Relaxed structures from a DFT study of Mn on Si's site in SiC (P63mc)

They can include metastable forms and reference structures, such as a clean host or a free molecule. Learned potentials proposed many of the starting structures, and made any amorphous part.

A periodic cell (C80MnSi79, net moment 3 μB), relaxed in HSE06:
160
Lattice="-6.1558 10.6622 0 7.6948 -2.6655 -10.0772 -12.3116 -5.3311 0" pbc="T T T"
Si -0.028 -5.346 -10.074
Si 1.546 -2.661 -10.073
Si -4.643 2.645 -10.075
Si -1.532 2.669 -10.073
C -6.155 -5.325 -8.187
C -3.082 -5.331 -8.187
C -7.695 -2.667 -8.188
C -4.615 -2.663 -8.188
C -1.538 -2.666 -8.189
C 1.54 -2.664 -8.189
C 4.625 -2.656 -8.19
C -9.229 -0.002 -8.187
C -6.157 -0.004 -8.187
C -3.077 0.001 -8.189
C 0.001 0 -8.189
C 3.078 0 -8.19
C -10.771 2.667 -8.189
C -7.698 2.663 -8.188
C -4.625 2.657 -8.188
C -1.536 2.665 -8.188
C 1.539 2.666 -8.19
C -6.166 5.327 -8.188
C -3.081 5.329 -8.153
C 0.012 5.334 -8.189
Si -4.619 -6.219 -7.557
Si -6.154 -3.551 -7.555
Si -3.078 -3.554 -7.557
Si 0 -3.557 -7.56
Si -7.694 -0.891 -7.556
Si -4.616 -0.888 -7.556
Si -1.538 -0.888 -7.559
Si 1.539 -0.886 -7.558
Si 4.619 -0.883 -7.558
Si -9.235 1.775 -7.557
Si -6.161 1.772 -7.555
Si -3.08 1.778 -7.56
Si 0.002 1.776 -7.557
Si 3.078 1.776 -7.559
Si -7.702 4.44 -7.556
Si -4.629 4.434 -7.568
Si -1.522 4.441 -7.566
Si 1.544 4.443 -7.557
Si -3.07 7.123 -7.567
Si 0.003 7.111 -7.558
C -7.696 -6.218 -5.664
C -9.235 -3.556 -5.665
C -6.154 -3.552 -5.659
C -3.077 -3.554 -5.661
C -10.771 -0.889 -5.662
C -7.695 -0.89 -5.661
C -4.616 -0.888 -5.66
C -1.539 -0.888 -5.665
C 1.538 -0.889 -5.664
C -12.311 1.778 -5.664
C -9.235 1.776 -5.662
C -6.158 1.775 -5.661
C -3.078 1.779 -5.666
C 0 1.777 -5.664
C -10.774 4.443 -5.662
C -7.698 4.441 -5.661
C -4.62 4.44 -5.666
C -1.537 4.444 -5.667
C -6.155 7.106 -5.667
C -3.077 7.108 -5.668
Si -6.159 -5.332 -5.042
Si -7.698 -2.668 -5.041
Si -4.614 -2.664 -5.034
Si -1.536 -2.666 -5.041
Si -9.234 -0.001 -5.038
Si -6.156 -0.002 -5.039
Si -3.076 0.003 -5.041
Si -0.001 0 -5.039
Si 3.076 -0.001 -5.04
Si -10.773 2.666 -5.039
Si -7.697 2.664 -5.038
Si -4.618 2.664 -5.041
Si -1.539 2.666 -5.042
Si 1.538 2.665 -5.039
Si -9.235 5.331 -5.039
Si -6.158 5.33 -5.041
Si -3.079 5.33 -5.047
Si 0.002 5.333 -5.041
Si -4.617 7.996 -5.043
Si -1.538 7.997 -5.042
C -9.238 -5.334 -3.152
C -10.775 -2.666 -3.151
C -7.702 -2.671 -3.154
C -12.311 0.001 -3.152
C -3.075 0.008 -3.156
C -13.852 2.663 -3.154
C -4.618 2.665 -3.151
C -1.539 2.67 -3.154
C -12.319 5.327 -3.155
C -6.157 5.331 -3.151
C -3.079 5.33 -3.156
C -7.687 7.996 -3.156
C -4.614 7.995 -3.154
C -4.61 -2.662 -3.133
C -9.234 -0.001 -3.148
C -6.156 -0.001 -3.149
C -0.001 0 -3.15
C -10.773 2.666 -3.149
C -7.696 2.665 -3.149
C -9.235 5.331 -3.149
Si -10.775 -4.443 -2.519
Si -7.701 -4.447 -2.521
Si -12.312 -1.774 -2.52
Si -9.239 -1.779 -2.518
Si -6.167 -1.781 -2.528
Si -3.054 -1.762 -2.511
Si -13.852 0.887 -2.522
Si -10.773 0.889 -2.519
Si -7.695 0.887 -2.519
Si -4.614 0.888 -2.519
Si -1.536 0.895 -2.517
Si -15.389 3.551 -2.52
Si -12.315 3.55 -2.519
Si -9.235 3.554 -2.519
Si -6.156 3.554 -2.52
Si -3.079 3.554 -2.522
Si -10.782 6.21 -2.526
Si -7.695 6.223 -2.519
Si -4.617 6.219 -2.522
Si -6.15 8.885 -2.517
C -10.773 -4.441 -0.625
C -12.312 -1.767 -0.625
C -9.252 -1.779 -0.624
C -6.241 -1.767 -0.64
C -13.854 0.882 -0.626
C -10.77 0.891 -0.624
C -7.695 0.888 -0.624
C -4.61 0.888 -0.625
C -1.522 0.918 -0.624
C -15.383 3.549 -0.625
C -12.323 3.536 -0.624
C -9.233 3.554 -0.624
C -6.156 3.555 -0.625
C -3.08 3.555 -0.626
C -10.809 6.136 -0.64
C -13.865 6.21 -0.627
C -7.693 6.227 -0.624
C -4.616 6.218 -0.626
C -6.124 8.886 -0.624
C -9.112 8.959 -0.648
Si -12.308 -5.328 -0.003
Si -13.846 -2.651 0
Si -10.783 -2.665 0
Si -12.31 0.004 -0.001
Si -9.235 -0.003 -0.001
Si -3.051 0.018 -0.004
Si -16.916 2.663 -0.001
Si -13.854 2.655 0
Si -10.775 2.666 -0.001
Si -7.692 2.667 0
Si -4.616 2.666 -0.003
Si -15.397 5.325 -0.001
Si -6.156 5.333 -0.002
Si -3.08 5.328 -0.001
Mn -10.748 8.008 -0.049
Si -7.668 8.012 -0.003

A periodic cell (C80MnSi79, charge -1, net moment 4 μB), relaxed in HSE06:
160
Lattice="-6.1558 10.6622 0 7.6948 -2.6655 -10.0772 -12.3116 -5.3311 0" pbc="T T T"
Si -4.614 2.663 -10.061
Si -1.541 2.664 -10.059
Si -3.076 5.301 -10.075
C -6.157 -5.332 -8.192
C -3.077 -5.331 -8.192
C -7.696 -2.666 -8.193
C -4.616 -2.663 -8.195
C -1.536 -2.665 -8.194
C 1.541 -2.67 -8.192
C 4.616 -2.67 -8.195
C -9.236 0.001 -8.188
C -6.163 0 -8.194
C -3.075 0.003 -8.196
C 0.004 -0.003 -8.188
C 3.076 -0.002 -8.194
C -10.776 2.668 -8.187
C -7.7 2.662 -8.19
C -4.634 2.655 -8.165
C -1.521 2.656 -8.163
C 1.543 2.663 -8.185
C -6.153 5.33 -8.195
C -3.077 5.334 -8.177
C 0 5.331 -8.188
Si -4.617 -6.215 -7.551
Si -6.157 -3.553 -7.561
Si -3.075 -3.552 -7.563
Si 0.001 -3.557 -7.561
Si -7.696 -0.889 -7.559
Si -4.618 -0.879 -7.572
Si -1.539 -0.888 -7.561
Si 1.539 -0.893 -7.56
Si 4.613 -0.893 -7.565
Si -9.237 1.779 -7.555
Si -3.077 1.779 -7.556
Si 3.079 1.774 -7.558
Si -7.691 4.44 -7.563
Si -4.616 4.437 -7.556
Si -1.538 4.438 -7.555
Si 1.538 4.442 -7.558
Si -3.078 7.105 -7.555
Si -0.001 7.108 -7.557
Si -6.163 1.774 -7.549
Si 0.006 1.772 -7.547
C -7.706 -6.223 -5.681
C -9.235 -3.555 -5.664
C -6.161 -3.548 -5.675
C -3.073 -3.547 -5.677
C -10.773 -0.887 -5.662
C -7.698 -0.887 -5.664
C -4.618 -0.872 -5.692
C -1.539 -0.887 -5.666
C 1.535 -0.891 -5.666
C -12.311 1.782 -5.661
C -9.238 1.782 -5.66
C -6.162 1.775 -5.656
C -3.075 1.779 -5.66
C 0.006 1.774 -5.654
C -7.685 4.441 -5.679
C -4.613 4.442 -5.661
C -1.535 4.445 -5.658
C -10.774 4.455 -5.656
C -6.154 7.107 -5.666
C -3.078 7.109 -5.66
Si -4.616 -2.652 -5.064
Si -6.172 -5.322 -5.03
Si -10.77 -2.665 -5.036
Si -7.695 -2.666 -5.04
Si -1.539 -2.666 -5.041
Si -12.31 0.005 -5.038
Si -9.234 0.005 -5.039
Si -6.155 -0.001 -5.042
Si -3.081 0 -5.044
Si -0.002 -0.002 -5.037
Si 3.074 -0.002 -5.038
Si -10.774 2.68 -5.032
Si -7.696 2.671 -5.037
Si -4.618 2.664 -5.04
Si -1.536 2.666 -5.039
Si -9.22 5.342 -5.032
Si -6.152 5.329 -5.037
Si -3.076 5.331 -5.038
Si -4.618 7.995 -5.039
Si -1.541 8.002 -5.038
C -7.707 -2.665 -3.153
C -4.613 -2.574 -3.231
C -6.16 0.002 -3.152
C -3.074 0.007 -3.153
C -4.614 2.662 -3.15
C -12.444 5.302 -3.186
C -9.107 5.309 -3.184
C -7.683 7.997 -3.154
C -4.617 7.996 -3.15
C -9.271 -5.327 -3.15
C -10.776 -2.661 -3.148
C -12.306 0.007 -3.149
C -9.236 0.007 -3.15
C -0.011 0.001 -3.149
C -13.86 2.657 -3.15
C -10.774 2.686 -3.144
C -7.689 2.661 -3.149
C -1.536 2.669 -3.149
C -6.121 5.333 -3.149
C -3.068 5.327 -3.149
Si -10.789 -4.441 -2.52
Si -7.72 -4.45 -2.522
Si -12.31 -1.771 -2.52
Si -9.235 -1.772 -2.521
Si -6.154 -1.788 -2.535
Si -3.078 -1.785 -2.536
Si -13.849 0.889 -2.521
Si -10.771 0.905 -2.52
Si -7.692 0.89 -2.522
Si -4.618 0.883 -2.524
Si -1.543 0.891 -2.521
Si -15.395 3.558 -2.523
Si -12.329 3.575 -2.518
Si -9.22 3.576 -2.516
Si -6.151 3.557 -2.522
Si -3.077 3.552 -2.521
Mn -10.773 6.22 -2.523
Si -7.669 6.215 -2.52
Si -4.602 6.219 -2.52
Si -6.157 8.886 -2.52
C -10.779 -4.442 -0.624
C -12.312 -1.776 -0.626
C -9.234 -1.777 -0.626
C -6.15 -1.789 -0.633
C -13.851 0.887 -0.626
C -10.771 0.891 -0.626
C -7.69 0.885 -0.626
C -4.617 0.884 -0.628
C -1.542 0.886 -0.626
C -15.394 3.554 -0.627
C -12.318 3.552 -0.621
C -9.226 3.552 -0.62
C -6.153 3.553 -0.625
C -3.078 3.552 -0.626
C -13.858 6.215 -0.622
C -7.687 6.216 -0.619
C -4.613 6.219 -0.624
C -9.237 8.874 -0.633
C -6.157 8.885 -0.623
C -10.772 6.182 -0.491
Si -10.773 -2.665 -0.002
Si -7.691 -2.672 -0.009
Si -12.31 0.002 -0.004
Si -9.232 0.001 -0.005
Si -6.153 -0.012 -0.008
Si -3.081 -0.012 -0.008
Si -0.003 0 0
Si -13.853 2.667 -0.005
Si -10.771 2.673 -0.008
Si -7.693 2.664 -0.002
Si -4.618 2.662 -0.005
Si -1.539 2.663 -0.002
Si -15.391 5.331 -0.002
Si -6.155 5.33 0
Si -3.077 5.33 -0.003
Si -7.698 7.99 -0.005
Si -4.618 7.997 -0.002
